Relaxed crystal structures

LaZn (Pm-3m), relaxed in PBE:
{"group": "Pm-3m", "cell": {"a": 3.763}, "sites": [["La", "1a", 0, 0, 0], ["Zn", "1b", 0.5, 0.5, 0.5]]}

LaNiZn (P-62m), relaxed in PBE:
{"group": "P-62m", "cell": {"a": 7.282, "c": 3.945}, "sites": [["La", "3f", 0.584, 0, 0], ["Zn", "3g", 0.2281, 0, 0.5], ["Ni", "2d", "1/3", "2/3", 0.5], ["Ni", "1a", 0, 0, 0]]}

LaCuZn (Pnma), relaxed in PBE:
{"group": "Pnma", "cell": {"a": 7.328, "b": 4.577, "c": 7.622}, "sites": [["La", "4c", 0.0165, 0.25, 0.7082], ["Cu", "4c", 0.3014, 0.25, 0.4158], ["Zn", "4c", 0.1871, 0.25, 0.0843]]}

LaZn2 (Imma), relaxed in PBE:
{"group": "Imma", "cell": {"a": 4.691, "b": 7.57, "c": 7.641}, "sites": [["La", "4e", 0, 0.25, 0.5376], ["Zn", "8h", 0, 0.0587, 0.1647]]}

YZn2 (Imma), relaxed in PBE:
{"group": "Imma", "cell": {"a": 4.473, "b": 7.129, "c": 7.579}, "sites": [["Y", "4e", 0, 0.25, 0.5286], ["Zn", "8h", 0, 0.0418, 0.166]]}

LaNiZn (Pnma), relaxed in PBE:
{"group": "Pnma", "cell": {"a": 7.045, "b": 4.162, "c": 8.167}, "sites": [["La", "4c", 0.0455, 0.25, 0.6862], ["Ni", "4c", 0.2641, 0.25, 0.3805], ["Zn", "4c", 0.1339, 0.25, 0.0598]]}

La2CoNiZn2 (Pmc21), relaxed in PBE:
{"group": "Pmc2_1", "cell": {"a": 4.047, "b": 8.261, "c": 7.063}, "sites": [["La", "2a", 0, 0.4423, 0.045], ["La", "2b", 0.5, 0.0715, 0.9577], ["Ni", "2a", 0, 0.1267, 0.2685], ["Co", "2b", 0.5, 0.3721, 0.7415], ["Zn", "2a", 0, 0.8084, 0.1358], ["Zn", "2b", 0.5, 0.695, 0.8719]]}

LaNi2Zn (Pnma), relaxed in PBE:
{"group": "Pnma", "cell": {"a": 7.201, "b": 6.46, "c": 6.096}, "sites": [["La", "4c", 0.03, 0.25, 0.1636], ["Ni", "8d", 0.1627, 0.0604, 0.5683], ["Zn", "4c", 0.3664, 0.25, 0.8281]]}

LaZnGa (P63mc), relaxed in PBE:
{"group": "P6_3mc", "cell": {"a": 4.58, "c": 7.739}, "sites": [["La", "2a", 0, 0, 0.25], ["Zn", "2b", "1/3", "2/3", 0.0287], ["Ga", "2b", "1/3", "2/3", 0.468]]}

La2NiCuZn2 (Pmc21), relaxed in PBE:
{"group": "Pmc2_1", "cell": {"a": 4.435, "b": 7.846, "c": 7.079}, "sites": [["La", "2a", 0, 0.4324, 0.045], ["La", "2b", 0.5, 0.0495, 0.9788], ["Ni", "2a", 0, 0.1454, 0.2835], ["Cu", "2b", 0.5, 0.352, 0.7192], ["Zn", "2a", 0, 0.8201, 0.1617], ["Zn", "2b", 0.5, 0.6782, 0.8464]]}

LaNi2Zn (R-3m), relaxed in PBE:
{"group": "R-3m", "cell": {"a": 5.285, "c": 24.768}, "sites": [["La", "3a", 0, 0, 0], ["La", "6c", 0, 0, 0.1368], ["Zn", "3b", 0, 0, 0.5], ["Zn", "6c", 0, 0, 0.3316], ["Ni", "18h", 0.4979, 0.5021, 0.0814]]}
